Relaxed crystal structures

Nb2O5 (C2/m), relaxed in HSE06:
{"group": "C2/m", "cell": {"a": 28.653, "b": 3.785, "c": 17.661, "beta": 125.09}, "sites": [["Nb", "4i", 0.021, 0, 0.3718], ["Nb", "4i", 0.0614, 0, 0.1016], ["Nb", "4i", 0.0753, 0, 0.9025], ["Nb", "4i", 0.112, 0, 0.6336], ["Nb", "4i", 0.155, 0, 0.3717], ["Nb", "4i", 0.2077, 0, 0.9021], ["Nb", "4i", 0.2475, 0, 0.6326], ["Nb", "4i", 0.3414, 0, 0.899], ["O", "4i", 0.0148, 0, 0.94], ["O", "4i", 0.0254, 0, 0.7834], ["O", "4i", 0.0512, 0, 0.6456], ["O", "4i", 0.0663, 0, 0.5006], ["O", "4i", 0.0916, 0, 0.3674], ["O", "4i", 0.1018, 0, 0.2233], ["O", "4i", 0.1301, 0, 0.0746], ["O", "4i", 0.1449, 0, 0.9134], ["O", "4i", 0.1685, 0, 0.7806], ["O", "4i", 0.1879, 0, 0.6378], ["O", "4i", 0.2073, 0, 0.501], ["O", "4i", 0.2302, 0, 0.3588], ["O", "4i", 0.2735, 0, 0.0614], ["O", "4i", 0.2851, 0, 0.9135], ["O", "4i", 0.304, 0, 0.7764], ["O", "4i", 0.3309, 0, 0.6401], ["O", "4i", 0.3767, 0, 0.3557], ["O", "4i", 0.4111, 0, 0.0549], ["O", "4i", 0.4252, 0, 0.9109], ["O", "4i", 0.4807, 0, 0.6464]]}

CaNbO4 (P-1), relaxed in HSE06:
{"group": "P-1", "cell": {"a": 5.27, "b": 5.425, "c": 6.376, "alpha": 71.48, "beta": 78.84, "gamma": 83.52}, "sites": [["Ca", "2i", 0.2063, 0.4254, 0.2361], ["Nb", "2i", 0.2706, 0.08, 0.8504], ["O", "2i", 0.0133, 0.8083, 0.9258], ["O", "2i", 0.1718, 0.3398, 0.6211], ["O", "2i", 0.4906, 0.0546, 0.3858], ["O", "2i", 0.4956, 0.7556, 0.0422]]}

Nb2O5 (Cmcm), relaxed in HSE06:
{"group": "Cmcm", "cell": {"a": 3.781, "b": 9.934, "c": 10.447}, "sites": [["Nb", "8f", 0, 0.1321, 0.577], ["O", "4c", 0, 0.8082, 0.25], ["O", "8f", 0, 0.044, 0.1098], ["O", "8f", 0, 0.3211, 0.0445]]}

LiNb2O5 (Cmmm), relaxed in HSE06:
{"group": "Cmmm", "cell": {"a": 3.864, "b": 13.34, "c": 3.906}, "sites": [["Li", "2a", 0, 0, 0], ["Nb", "4j", 0, 0.1504, 0.5], ["O", "2d", 0, 0, 0.5], ["O", "4i", 0, 0.1387, 0], ["O", "4j", 0, 0.3085, 0.5]]}
